Relaxed structures from a DFT study of an O vacancy near the interface of monoclinic HfO2(001) on amorphous SiO2

They can include metastable forms and reference structures, such as a clean host or a free molecule. Learned potentials proposed many of the starting structures, and made any amorphous part.

A periodic cell (Hf100O355Si78), relaxed in HSE06:
533
Lattice="11.5873 11.5557 0 -11.3424 11.5557 0 0 0 26.6217" pbc="T T T"
O -0.966 1.832 0.107
O 0.526 4.084 0.057
O 2.88 8.649 0.099
O -3.524 8.839 0.107
O 7.941 8.839 0.1
O -8.012 11.327 0.095
O 3.456 11.327 0.098
O -0.843 13.385 0.108
O 0.652 15.637 0.055
O 3.001 20.203 0.089
O 1.183 6.74 0.22
O 1.306 18.293 0.214
O -5.189 15.71 0.305
O 6.276 15.712 0.315
O -1.83 5.301 0.528
O 0.591 9.311 0.524
O -8.561 13.856 0.514
O 2.905 13.857 0.518
O -1.703 16.852 0.524
O 0.713 20.865 0.509
O -3.884 11.815 0.623
O 7.581 11.82 0.616
Hf -5.774 11.409 0.676
Hf 5.693 11.409 0.671
O -6.008 7.022 0.758
O 5.452 7.023 0.756
Hf 3.544 6.786 0.95
Hf 3.67 18.343 0.946
Hf -1.467 9.019 0.977
Hf -1.344 20.575 0.968
Hf 0.784 2.237 1.223
Hf 0.907 13.79 1.225
Hf -3.588 16.048 1.242
Hf -3.71 4.494 1.252
Hf -2.219 12.35 1.41
Hf 9.246 12.352 1.407
Hf -6.618 14.754 1.39
Hf 4.846 14.753 1.396
Hf 0.126 5.59 1.589
Hf -9.059 10.102 1.552
Hf 2.407 10.104 1.56
Hf 0.252 17.145 1.584
Hf -4.644 7.999 1.679
Hf 6.818 8.001 1.671
O 3.613 4.907 1.761
O -10.148 11.875 1.78
O 1.318 11.875 1.786
O -3.033 14.246 1.812
O 8.433 14.249 1.817
O 3.737 16.465 1.763
O -5.614 9.737 1.888
O 5.847 9.74 1.884
O -0.838 7.357 2.011
O -0.715 18.913 2
O -1.338 10.696 2.403
O 10.126 10.697 2.397
O -5.873 13.01 2.364
O 5.591 13.009 2.366
O 0.906 3.78 2.545
O -3.722 6.173 2.468
O 1.031 15.335 2.545
O -3.602 17.731 2.451
O -8.182 8.361 2.567
O 3.281 8.36 2.572
O -0.644 1.751 2.74
O -2.85 8.674 2.723
O 8.614 8.676 2.712
O -0.521 13.305 2.742
O 1.671 6.274 2.828
O -7.612 10.967 2.787
O 3.85 10.967 2.793
O -5.042 15.581 2.819
O 6.424 15.58 2.831
O 1.793 17.83 2.827
O -1.142 5.121 3.232
O -7.8 14.414 3.228
O 3.664 14.415 3.232
O -1.016 16.678 3.227
O 1.247 9.743 3.278
O -3.199 12.12 3.287
O 8.264 12.121 3.28
O 1.37 21.299 3.27
O -5.578 7.588 3.492
O 5.887 7.591 3.486
Hf 2.618 4.623 3.696
Hf -1.973 6.974 3.714
Hf -6.63 9.355 3.747
Hf 4.833 9.356 3.748
Hf -11.128 11.562 3.653
Hf 0.335 11.561 3.659
Hf -4.2 13.853 3.684
Hf 7.267 13.852 3.689
Hf 2.741 16.181 3.698
Hf -1.849 18.532 3.701
Hf -7.374 12.614 4.031
Hf 4.091 12.615 4.034
Hf 1.766 7.936 4.135
Hf -2.8 10.306 4.103
Hf 8.663 10.308 4.095
Hf 1.891 19.493 4.131
Hf -0.609 3.358 4.159
Hf -5.151 5.696 4.179
Hf -0.482 14.915 4.156
Hf -5.031 17.253 4.164
O -9.408 12.353 4.411
O 2.057 12.35 4.417
O -2.612 3.043 4.512
O 4.317 5.399 4.476
O -4.811 10.038 4.46
O 6.652 10.042 4.455
O -2.487 14.6 4.502
O 4.442 16.952 4.483
O -0.242 7.564 4.572
O -0.119 19.129 4.56
O 10.544 10.559 5.046
O -5.482 12.879 5.036
O 5.981 12.883 5.037
O 1.304 3.643 5.104
O -3.249 5.938 5.123
O -0.922 10.561 5.053
O 1.428 15.201 5.105
O -3.132 17.498 5.098
O -7.823 8.259 5.159
O 3.639 8.261 5.16
O -0.313 1.473 5.338
O -0.189 13.031 5.345
O 2.065 6.082 5.416
O -2.513 8.39 5.375
O -7.087 10.728 5.35
O 4.376 10.73 5.352
O -4.74 15.341 5.373
O 6.726 15.342 5.39
O 2.188 17.639 5.416
O -2.392 19.953 5.361
O 1.359 8.973 5.927
O -3.185 11.305 5.929
O 8.28 11.313 5.918
O -7.748 13.608 5.903
O 3.716 13.604 5.907
O -0.846 15.952 5.948
O 1.487 20.534 5.921
O -0.969 4.389 5.958
O 5.953 6.606 6.037
O -5.511 6.598 6.051
Hf 1.593 1.746 6.284
Hf -2.984 4.062 6.35
Hf -0.616 8.623 6.348
Hf -5.184 10.967 6.297
Hf 6.28 10.978 6.291
Hf 1.717 13.292 6.29
Hf -2.862 15.623 6.329
Hf -0.491 20.198 6.331
Hf 3.927 6.368 6.372
Hf 4.049 17.921 6.376
Hf -8.356 9.665 6.747
Hf 3.098 9.666 6.75
Hf -1.441 11.981 6.717
Hf 10.025 11.983 6.713
Hf -6.026 14.316 6.712
Hf 5.437 14.319 6.721
Hf 0.771 5.069 6.791
Hf -3.766 7.351 6.796
Hf 0.893 16.623 6.785
Hf -3.651 18.924 6.77
O -9.329 11.452 7.037
O 4.371 4.544 7.136
O -4.752 9.125 7.098
O 6.711 9.145 7.098
O 2.121 11.448 7.052
O -2.366 13.805 7.132
O 9.092 13.8 7.138
O 4.48 16.096 7.145
O -0.151 6.858 7.239
O -0.026 18.423 7.221
O -0.458 21.848 7.644
O 1.656 3.361 7.715
O -0.591 10.282 7.656
O -5.127 12.616 7.659
O 6.324 12.616 7.66
O 1.762 14.911 7.717
O -2.784 17.233 7.732
O -2.894 5.655 7.779
O -7.47 7.963 7.765
O 3.996 7.969 7.765
O 0.107 1.298 7.949
O -6.671 10.529 7.934
O 4.776 10.534 7.931
O 2.451 5.921 8.036
O -2.111 8.191 8.035
O 0.219 12.843 7.966
O -4.322 15.194 7.967
O 7.139 15.184 7.996
O 2.564 17.475 8.042
O -1.989 19.77 8.018
O 2.01 9.309 8.521
O -2.513 11.649 8.524
O 8.939 11.642 8.512
O -7.044 14.003 8.543
O 4.393 13.997 8.54
O 2.141 20.872 8.516
O -0.312 4.704 8.617
O -0.204 16.264 8.613
O -4.808 7.03 8.677
O 6.652 7.06 8.653
Hf -5.8 8.808 8.934
Hf 5.662 8.827 8.934
Hf -10.365 11.13 8.877
Hf 1.066 11.106 8.9
Hf -3.434 13.443 8.895
Hf 8.031 13.432 8.903
Hf 3.325 4.215 8.969
Hf 3.437 15.77 8.976
Hf -1.104 18.101 9.031
Hf -1.237 6.508 9.07
Hf -6.609 12.171 9.298
Hf 4.808 12.164 9.285
Hf 0.17 2.897 9.38
Hf -4.371 5.207 9.445
Hf -2.089 9.837 9.362
Hf 9.378 9.846 9.364
Hf 0.279 14.442 9.368
Hf -4.276 16.781 9.382
Hf 2.496 7.552 9.452
Hf 2.609 19.117 9.454
O -8.611 11.845 9.648
O -4.071 9.514 9.72
O 7.385 9.55 9.732
O 2.805 11.837 9.663
O -6.257 16.487 9.848
O -1.818 2.429 9.87
O 0.537 7.082 9.918
O -1.718 14.006 9.88
O 5.208 16.447 9.863
O 0.642 18.669 9.914
O -0.212 10.095 10.226
O -0.083 21.711 10.198
O 2.04 3.182 10.306
O -4.703 12.406 10.256
O 6.692 12.411 10.253
O 2.124 14.74 10.31
O -2.413 17.012 10.32
O -2.506 5.371 10.412
O -7.043 7.741 10.389
O 4.432 7.749 10.387
O -6.319 10.226 10.515
O 5.12 10.248 10.506
O 7.462 14.843 10.53
O -4.045 14.915 10.508
O 0.493 1 10.55
O 2.839 5.605 10.636
O 0.544 12.534 10.595
O 2.948 17.158 10.641
O -1.764 7.88 10.735
O -1.651 19.503 10.725
O 2.108 8.81 11.116
O -2.503 10.916 11.138
O 8.97 10.974 11.134
O -6.952 13.162 11.088
O 4.421 13.179 11.072
O 2.224 20.372 11.113
O -0.105 15.443 11.237
O -0.193 3.869 11.255
O -4.758 6.097 11.515
Hf -8.975 12.773 11.514
Hf 2.417 12.777 11.521
Hf -2.134 15.341 11.455
O -4.617 17.714 11.515
Hf -2.236 3.609 11.584
Hf 4.732 5.946 11.618
Hf -4.414 10.399 11.616
Hf 7.051 10.495 11.592
Hf 4.823 17.475 11.632
Hf 0.123 8.193 11.709
Hf 0.232 19.814 11.71
Hf 10.767 11.549 11.83
Hf -5.092 13.697 11.846
Hf 6.236 13.771 11.794
Hf -7.609 9.451 11.898
Hf 3.839 9.486 11.895
Hf -0.731 11.434 11.922
Hf 1.589 4.577 12.04
Hf 1.661 16.158 12.042
O -8.455 11.125 12.312
O 2.946 11.138 12.34
Hf -3.043 6.982 12.389
O -3.932 8.705 12.381
O 7.503 8.815 12.402
Hf -2.95 18.652 12.4
O -6.188 15.382 12.548
O 5.109 15.423 12.491
O 1.483 6.843 12.589
O 1.565 18.408 12.574
O -0.331 21.404 12.7
O 2.631 2.894 12.824
O -0.45 9.75 12.755
O 9.747 13.213 12.794
O -3.236 14.251 12.807
O -4.198 12.084 12.904
O 7.313 12.243 12.874
O 2.638 14.447 12.854
O -7.473 7.673 12.986
O 4.023 7.727 12.983
O 7.719 14.634 13.038
O -2.075 16.577 13.041
O -2.09 4.886 13.105
O -6.049 10.413 13.109
O 5.421 10.545 13.067
O -0.967 7.011 13.172
O -10.648 12.221 13.159
O 0.711 12.23 13.231
O -0.872 18.656 13.183
O 3.347 5.397 13.254
O 3.375 16.923 13.286
Si -7.258 14.629 13.541
Si 4.095 14.677 13.548
Si 2.754 6.881 13.585
Si -2.791 12.818 13.588
O -6.494 13.121 13.605
O 4.887 13.175 13.6
Si 8.359 13.272 13.643
O 0.512 16.323 13.62
Si 2.82 18.424 13.59
O 0.508 4.739 13.663
Si -0.852 5.529 13.946
Si -0.82 17.153 13.92
Si -6.275 11.561 14.237
Si 5.142 11.631 14.233
O 1.604 9.858 14.308
O 1.713 21.383 14.265
O -3.392 6.865 14.365
O -3.276 18.523 14.375
Si -10.644 11.291 14.471
Si 0.806 11.3 14.544
O -7.418 15.052 15.047
O 2.357 7.425 15.057
O 10.777 11.025 15.054
O -7.565 11.097 15.054
O 3.914 11.083 15.081
O 3.999 15.071 15.066
O 2.409 18.962 15.058
O -0.662 10.97 15.169
O -3.142 13.144 15.197
O 8.315 13.243 15.265
O -5.206 11.717 15.419
O 6.257 11.815 15.373
O -1.031 5.325 15.544
Si 1.648 8.802 15.547
O -0.995 16.923 15.516
Si 1.733 20.361 15.534
O -2.459 9.018 15.553
O 8.962 9.126 15.585
O -9.848 11.953 15.738
Si -3.229 7.593 15.775
O 1.642 11.991 15.767
Si -3.115 19.235 15.792
O 0.114 8.587 15.977
O 0.192 20.216 15.973
Si -0.987 21.343 16.021
Si -1.09 9.683 16.056
Si -4.412 12.89 16.187
Si 7.007 12.947 16.229
Si -8.565 11.127 16.299
Si 2.91 11.14 16.326
O -4.68 7.826 16.423
O 6.77 7.862 16.435
O -5.317 14.247 16.402
O 6.12 14.302 16.429
Si -6.701 15.099 16.481
Si 4.728 15.146 16.491
O -8.991 9.59 16.664
O 2.479 9.607 16.696
O 4.796 5.121 16.792
O 4.897 16.722 16.772
O -2.442 6.805 16.983
O -2.306 18.454 16.99
Si -1.199 5.785 17.082
Si -1.102 17.383 17.06
O 10.246 10.344 17.515
O -7.785 14.492 17.503
O 3.666 14.535 17.529
O 0.286 18.068 17.528
O 0.153 6.517 17.579
O -1.249 10.17 17.566
O -7.94 11.857 17.582
O 3.557 11.889 17.588
O -6.873 7.71 17.667
O 4.575 7.681 17.656
O -4.098 12.313 17.673
O 7.315 12.33 17.688
Si -5.356 8.302 17.792
Si 6.072 8.31 17.8
Si 4.208 6.119 17.93
O -5.103 9.881 17.883
O 6.3 9.898 17.89
Si 4.33 17.709 17.931
O 2.627 5.974 18.127
O 2.752 17.557 18.126
O -1.426 4.624 18.232
O -1.343 16.222 18.207
Si -8.262 13.235 18.375
Si 3.213 13.259 18.388
O 1.506 1.715 18.702
Si -4.408 11.086 18.706
Si 7.024 11.086 18.715
O 1.639 13.277 18.701
Si 1.207 6.347 18.78
Si 1.316 17.901 18.753
Si -1.399 10.553 19.108
Si 10.062 10.597 19.082
O -4.79 7.671 19.188
O 6.645 7.691 19.197
O 4.975 5.649 19.269
O 5.103 17.207 19.256
O -2.988 10.706 19.408
O 8.463 10.701 19.369
O -0.573 11.906 19.394
O 10.865 11.937 19.463
O 1.319 7.709 19.621
O 1.407 19.253 19.612
Si -0.737 4.36 19.708
O 0.666 5.168 19.742
O -7.375 13.28 19.706
O 4.105 13.304 19.715
Si -0.641 15.914 19.669
O 0.771 16.708 19.696
O -5.506 11.402 19.845
Si 0.509 13.01 19.833
Si 0.402 1.46 19.863
O 5.949 11.401 19.874
O -0.605 20.948 19.933
O -0.421 2.823 20.042
O -0.718 9.389 20.009
O -0.34 14.366 19.973
Si -5.316 6.416 20.055
Si 6.139 6.426 20.062
O -4.085 5.428 20.327
O -3.962 17.004 20.323
O -9.641 10.095 20.45
Si 0.741 8.899 20.519
O 1.837 10.102 20.465
Si 0.838 20.459 20.493
Si -6.516 12.332 20.68
Si 4.945 12.349 20.699
O -1.666 4.857 20.937
O -1.55 16.401 20.919
O -10.132 12.529 21.201
O 1.297 12.537 21.189
O -5.996 6.816 21.48
O 5.465 6.82 21.49
O -7.645 11.51 21.541
O -5.511 13.261 21.523
O 5.963 13.265 21.537
Si -3.014 16.557 21.55
Si -3.134 5.004 21.559
Si -9.249 11.205 21.577
Si 2.199 11.228 21.585
O 3.8 11.549 21.558
O -6.115 15.747 21.992
O 5.357 15.748 21.998
O 0.669 20.017 22.047
O 0.594 8.446 22.071
O -3.594 15.139 22.144
O 7.881 15.142 22.162
Si -5.095 14.549 22.374
Si 6.379 14.554 22.388
Si 5.035 5.695 22.57
Si 5.16 17.254 22.567
O -3.172 6.188 22.688
O -3.044 17.733 22.688
O -9.73 10.578 23.014
O 1.716 10.606 23.024
O 3.543 5.822 23.109
O 3.666 17.378 23.104
Si 0.759 9.323 23.415
Si 0.876 20.871 23.402
O -5.464 5.843 23.857
O -0.683 9.8 23.944
O -5.282 14.03 23.906
O 6.19 14.034 23.918
O -5.339 17.389 23.856
O -0.554 21.366 23.945
Si -4.069 6.609 23.986
Si -3.944 18.157 23.984
O 7.123 8.165 24.245
O -4.344 8.171 24.25
O -1.196 12.243 24.333
O 10.262 12.25 24.331
O -0.23 2.981 24.422
O 1.707 4.671 24.366
O -0.102 14.531 24.422
O 1.831 16.227 24.363
O -3.176 10.408 24.494
O 8.291 10.404 24.485
Si 3.216 5.17 24.563
O 1.343 8.411 24.611
O -7.81 12.986 24.591
O 3.657 12.988 24.595
Si 3.339 16.729 24.559
O 1.457 19.949 24.595
O -0.754 5.497 24.763
Si -1.647 10.754 24.798
Si 9.816 10.759 24.795
O -0.63 17.047 24.759
Si -6.535 13.986 24.902
Si 4.931 13.989 24.907
O -7.204 15.442 24.935
O 4.262 15.445 24.933
Si 0.33 4.354 25.069
Si 0.456 15.906 25.067
Si -0.368 1.607 25.21
Si -0.243 13.159 25.212
O -3.316 6.031 25.303
Si -4.184 9.414 25.292
Si 7.281 9.411 25.284
O -3.193 17.582 25.302
O 3.443 6.215 25.713
O -5.513 10.201 25.714
O 5.954 10.2 25.707
O -10.21 12.631 25.677
O 1.258 12.63 25.684
O 3.569 17.773 25.709
Si -1.779 6.212 25.779
Si -1.655 17.764 25.775
O -1.317 7.716 26.017
Si -8.575 12.652 25.983
Si 2.893 12.653 25.987
O -1.197 19.27 26.009
Si 1.382 8.22 26.205
Si 1.504 19.771 26.193
O -1.486 10.754 26.416
O 9.975 10.758 26.412
O -6.133 13.384 26.372
O 5.331 13.388 26.377
